Relaxed structures: Fm-3m Ni(110) on Pm-3m FeNi3(110)

2 cells of Ni(110) on 1 of FeNi3(110), with [001] along [001]; the film is strained by +1.0% and +1.0% in the plane and −1.1% along its normal. The learned potential PET-MAD placed the film on the substrate, for up to three pairs of terminations. DFT then relaxed up to 6 Å on each side of the interface, with the rest of the substrate held and the rest of the film rigid, and the same atoms of each slab alone.

The interface (Fe5Ni35), relaxed in r2SCAN+rVV10:
40
Lattice="3.5046 0 0 0 4.9563 0 0 0 38.4" pbc="T T F"
Ni 1.752 1.239 7.584
Ni 1.752 3.717 7.584
Fe 0 0 8.823
Ni 0 2.478 8.823
Ni 1.752 1.239 10.062
Ni 1.752 3.717 10.062
Ni 0 0 11.301
Fe 0 2.478 11.301
Ni 1.752 1.239 12.54
Ni 1.752 3.717 12.54
Fe 0 0 13.771
Ni 0 2.478 13.772
Ni 1.752 1.239 15.002
Ni 1.752 3.716 15.002
Fe 0 2.477 16.242
Ni 0 4.955 16.235
Ni 1.752 1.239 17.462
Ni 1.752 3.715 17.462
Ni 0 2.477 18.698
Fe 0 4.955 18.71
Ni 1.752 1.241 19.914
Ni 1.752 3.711 19.914
Ni 0 4.954 21.141
Ni 0 2.476 21.168
Ni 1.752 1.236 22.354
Ni 1.752 3.715 22.354
Ni 0 2.475 23.574
Ni 0 4.953 23.575
Ni 1.752 1.236 24.792
Ni 1.752 3.714 24.792
Ni 0 2.475 26.008
Ni 0 4.953 26.008
Ni 1.752 1.236 27.221
Ni 1.752 3.714 27.221
Ni 0 2.475 28.433
Ni 0 4.953 28.433
Ni 1.752 1.236 29.646
Ni 1.752 3.714 29.646
Ni 0 2.475 30.859
Ni 0 4.953 30.859

The strained slab of Fm-3m Ni(110) alone (Ni20), relaxed in r2SCAN+rVV10:
20
Lattice="3.5046 0 0 0 4.9563 0 0 0 24" pbc="T T F"
Ni 1.752 1.236 6.618
Ni 1.752 3.714 6.618
Ni 0 2.475 7.718
Ni 0 4.953 7.718
Ni 1.752 1.236 8.951
Ni 1.752 3.714 8.951
Ni 0 2.475 10.174
Ni 0 4.953 10.174
Ni 1.752 1.236 11.39
Ni 1.752 3.714 11.39
Ni 0 2.475 12.606
Ni 0 4.954 12.606
Ni 1.752 1.236 13.819
Ni 1.752 3.714 13.819
Ni 0 2.475 15.031
Ni 0 4.954 15.031
Ni 1.752 1.236 16.244
Ni 1.752 3.714 16.244
Ni 0 2.475 17.457
Ni 0 4.954 17.457

The interface (Fe5Ni35), relaxed in r2SCAN+rVV10:
40
Lattice="3.5046 0 0 0 4.9563 0 0 0 38.4" pbc="T T F"
Ni 0 0 7.568
Fe 0 2.478 7.568
Ni 1.752 1.239 8.807
Ni 1.752 3.717 8.807
Fe 0 0 10.046
Ni 0 2.478 10.046
Ni 1.752 1.239 11.285
Ni 1.752 3.717 11.285
Ni 0 0 12.524
Fe 0 2.478 12.524
Ni 1.752 1.239 13.758
Ni 1.752 3.717 13.758
Fe 0 0 15.008
Ni 0 2.478 14.996
Ni 1.753 1.238 16.227
Ni 1.753 3.718 16.227
Ni 0.001 0 17.462
Fe 0 2.478 17.476
Ni 1.753 1.236 18.696
Ni 1.753 3.72 18.696
Ni 0.001 2.477 19.905
Ni 0.001 4.955 19.933
Ni 1.754 1.238 21.132
Ni 1.754 3.716 21.132
Ni 0.001 2.477 22.353
Ni 0.001 4.955 22.356
Ni 1.754 1.238 23.565
Ni 1.754 3.716 23.565
Ni 0.002 2.477 24.785
Ni 0.002 4.955 24.784
Ni 1.754 1.238 26.003
Ni 1.754 3.716 26.003
Ni 0.002 2.477 27.216
Ni 0.002 4.955 27.216
Ni 1.754 1.238 28.428
Ni 1.754 3.716 28.428
Ni 0.002 2.477 29.641
Ni 0.002 4.955 29.641
Ni 1.754 1.238 30.854
Ni 1.754 3.716 30.854
